Relaxed point defects in Nb4Pb3O13 (R3m)

Each is one defect in a periodic cell, named by the atoms that it adds and removes. Nearby atoms may have rearranged, and its site needn't be the most stable one. Unless it was free, the lattice is the bulk crystal's, which may come from another functional.

W in place of one Nb atom (Nb15O52Pb12W, charge +1), loosely relaxed in r2SCAN:
80
Lattice="0 8.6441 6.1679 7.486 -4.3221 6.1679 7.486 4.3221 -6.1679" pbc="T T T"
O 6.102 3.532 -2.604
O 8.897 3.517 -2.565
O 7.493 5.928 -2.627
O 5.181 5.645 -1.091
O 9.777 5.63 -1.059
O 7.475 1.691 -1.038
Pb 5.643 3.263 -0.223
Pb 9.31 3.261 -0.191
Pb 7.48 6.453 -0.187
O 7.47 4.332 0.321
O 9.828 7.294 1.146
O 1.429 0.795 1.176
O 8.864 0.819 1.188
O 13.566 0.821 1.158
O 3.782 4.86 1.182
O 11.258 4.869 1.169
O 5.144 7.289 1.176
O 7.496 11.364 1.184
O 6.073 0.812 1.252
O 11.208 0.564 2.736
O 12.6 2.955 2.737
O 7.483 7.051 2.744
O 8.867 9.442 2.747
O 3.813 0.597 2.781
O 2.415 2.932 2.817
O 5.14 2.882 2.782
O 9.841 2.957 2.835
O 6.119 9.437 2.823
Nb 1.842 1.072 3.024
W 5.623 1.05 3.01
Nb 9.346 1.076 3.022
Nb 13.099 1.07 3.003
Nb 3.775 4.332 3.022
Nb 11.233 4.342 3.016
Nb 5.606 7.557 3.016
Nb 9.37 7.553 2.991
Nb 7.498 10.818 3.02
O 6.075 -0.724 3.526
O 7.405 1.584 3.529
O 2.364 5.666 3.542
O 8.844 -0.782 3.625
O 5.15 5.671 3.604
O 9.839 5.685 3.559
O 12.617 5.685 3.599
O 3.734 8.076 3.563
O 11.223 8.084 3.558
O 5.183 1.327 5.02
O 7.478 -2.62 5.116
O 9.751 1.322 5.116
O 3.762 3.85 5.112
O 11.238 3.849 5.114
O 1.444 7.813 5.078
O 6.016 7.813 5.128
O 8.921 7.813 5.085
O 13.515 7.798 5.113
Pb 3.73 8.612 5.941
Pb 5.637 -1.061 5.998
Pb 9.302 -1.045 5.986
Pb 7.472 2.134 5.98
Pb 1.898 5.416 5.976
Pb 5.577 5.439 5.983
Pb 9.397 5.41 5.964
Pb 13.068 5.423 5.966
Pb 11.238 8.607 5.962
Nb 3.745 2.161 6.069
Nb 11.223 2.163 6.081
Nb 7.499 8.636 6.077
O 7.459 0.018 6.517
O 3.726 6.493 6.488
O 11.226 6.486 6.485
O 5.163 2.955 7.33
O 9.817 2.966 7.326
O 7.474 7.053 7.364
O 7.482 2.737 8.911
O 8.866 5.129 8.902
O 6.105 5.13 9.002
Nb 5.597 3.234 9.18
Nb 9.369 3.209 9.175
Nb 7.516 6.473 9.19
Nb 7.482 4.326 12.249

W in place of one Nb atom (Nb15O52Pb12W, charge -1, atomic moments summing to 1.9 μB), loosely relaxed in r2SCAN:
80
Lattice="0 8.6441 6.1679 7.486 -4.3221 6.1679 7.486 4.3221 -6.1679" pbc="T T T"
O 6.101 3.525 -2.612
O 8.902 3.509 -2.583
O 7.495 5.93 -2.594
O 7.486 1.715 -1.063
O 5.212 5.638 -1.083
O 9.773 5.638 -1.053
Pb 5.641 3.282 -0.246
Pb 9.31 3.269 -0.216
Pb 7.461 6.46 -0.217
Nb 7.398 0.051 -0.029
O 7.473 4.337 0.317
O 1.407 0.794 1.149
O 8.957 0.787 1.148
O 6.148 0.773 1.248
O 13.567 0.793 1.161
O 3.76 4.877 1.155
O 11.249 4.858 1.179
O 5.165 7.287 1.159
O 9.853 7.279 1.199
O 7.504 11.343 1.165
O 12.613 2.965 2.728
O 7.479 7.046 2.734
O 8.866 9.445 2.736
O 3.789 0.588 2.804
O 11.229 0.579 2.76
O 2.396 2.94 2.77
O 5.131 2.907 2.804
O 9.844 2.954 2.813
O 6.118 9.435 2.807
Nb 1.89 1.061 3.012
Nb 9.332 1.07 3.002
Nb 13.119 1.109 3.003
Nb 3.777 4.314 3.016
Nb 11.211 4.348 3.033
Nb 5.587 7.561 3.005
Nb 7.485 10.83 3.008
W 5.606 1.082 3.079
Nb 9.325 7.575 3.076
O 6.1 -0.774 3.563
O 8.879 -0.802 3.602
O 7.463 1.588 3.562
O 2.352 5.669 3.574
O 5.155 5.666 3.584
O 9.829 5.678 3.57
O 12.614 5.685 3.594
O 3.739 8.079 3.555
O 11.225 8.095 3.569
O 7.493 -2.628 5.106
O 5.233 1.299 5.122
O 9.767 1.308 5.105
O 3.748 3.847 5.117
O 11.264 3.841 5.097
O 1.465 7.79 5.086
O 6.002 7.788 5.103
O 8.94 7.803 5.097
O 13.538 7.776 5.094
Pb 5.569 5.433 5.948
Pb 3.719 8.601 5.923
Pb 5.624 -1.022 5.954
Pb 9.304 -1.046 5.982
Pb 7.437 2.127 5.956
Pb 1.88 5.43 5.953
Pb 13.048 5.438 5.952
Pb 9.346 5.457 5.987
Pb 11.174 8.627 5.984
Nb 11.208 2.15 6.087
Nb 3.707 2.182 6.112
O 7.475 0.008 6.522
O 3.723 6.486 6.484
O 11.208 6.496 6.504
O 5.167 2.966 7.34
O 9.84 2.984 7.329
O 7.545 6.985 7.321
O 7.479 2.721 8.893
O 8.857 5.112 8.93
O 6.108 5.128 8.983
Nb 9.336 3.202 9.171
Nb 5.578 3.251 9.196
Nb 7.493 6.51 9.171
Nb 7.487 4.348 12.254

W in place of one Nb atom (Nb15O52Pb12W, atomic moments summing to 0.9 μB), loosely relaxed in r2SCAN:
80
Lattice="0 8.6441 6.1679 7.486 -4.3221 6.1679 7.486 4.3221 -6.1679" pbc="T T T"
O 6.112 3.532 -2.605
O 8.913 3.524 -2.582
O 7.498 5.933 -2.628
O 7.504 1.719 -1.058
O 5.194 5.647 -1.089
O 9.784 5.638 -1.071
Pb 5.648 3.27 -0.228
Pb 9.317 3.262 -0.207
Pb 7.459 6.45 -0.19
O 7.478 4.333 0.322
O 1.44 0.79 1.173
O 6.104 0.763 1.241
O 8.891 0.824 1.172
O 13.58 0.799 1.17
O 3.771 4.879 1.158
O 11.253 4.868 1.18
O 5.157 7.296 1.163
O 9.836 7.274 1.179
O 7.506 11.351 1.175
O 11.213 0.57 2.734
O 12.605 2.953 2.745
O 7.478 7.054 2.744
O 8.873 9.442 2.738
O 3.816 0.589 2.782
O 2.414 2.938 2.79
O 5.14 2.913 2.791
O 9.84 2.96 2.826
O 6.124 9.443 2.826
Nb 1.839 1.094 3.019
Nb 9.33 1.085 3.005
Nb 13.084 1.074 3.01
Nb 3.812 4.318 3.018
Nb 11.236 4.344 3.029
Nb 5.592 7.573 3
Nb 7.514 10.825 3.012
W 5.6 1.059 3.051
Nb 9.345 7.556 3.051
O 7.415 1.584 3.527
O 6.097 -0.787 3.574
O 8.868 -0.784 3.608
O 2.367 5.668 3.56
O 5.161 5.678 3.594
O 9.836 5.679 3.563
O 12.617 5.688 3.594
O 3.74 8.081 3.561
O 11.225 8.086 3.557
O 7.5 -2.632 5.118
O 5.189 1.296 5.077
O 9.752 1.326 5.104
O 3.746 3.848 5.123
O 11.254 3.844 5.106
O 1.45 7.797 5.092
O 6.01 7.803 5.119
O 8.923 7.812 5.097
O 13.522 7.795 5.104
Pb 5.618 -1.045 5.939
Pb 3.711 8.606 5.935
Pb 9.307 -1.046 5.979
Pb 7.437 2.13 5.97
Pb 1.892 5.428 5.965
Pb 5.574 5.438 5.973
Pb 9.364 5.438 5.985
Pb 13.045 5.429 5.957
Pb 11.187 8.605 5.97
Nb 3.721 2.174 6.098
Nb 11.204 2.152 6.088
Nb 7.426 8.676 6.106
O 7.464 0.011 6.498
O 3.728 6.492 6.491
O 11.211 6.489 6.502
O 5.164 2.964 7.332
O 9.828 2.983 7.328
O 7.539 6.996 7.331
O 7.479 2.723 8.909
O 8.863 5.109 8.936
O 6.11 5.124 8.984
Nb 9.354 3.194 9.184
Nb 5.593 3.252 9.181
Nb 7.511 6.501 9.166
Nb 7.475 4.334 12.248
